Relaxed crystal structures

HfB (Fm-3m), relaxed in r2SCAN:
{"group": "Fm-3m", "cell": {"a": 4.827}, "sites": [["Hf", "4a", 0, 0, 0], ["B", "4b", 0.5, 0.5, 0.5]]}

Hf4SbN3 (P63/mmc), relaxed in r2SCAN:
{"group": "P6_3/mmc", "cell": {"a": 3.282, "c": 24.047}, "sites": [["Sb", "2c", "1/3", "2/3", 0.25], ["Hf", "4e", 0, 0, 0.1574], ["Hf", "4f", "1/3", "2/3", 0.0552], ["N", "2a", 0, 0, 0], ["N", "4f", "1/3", "2/3", 0.6048]]}
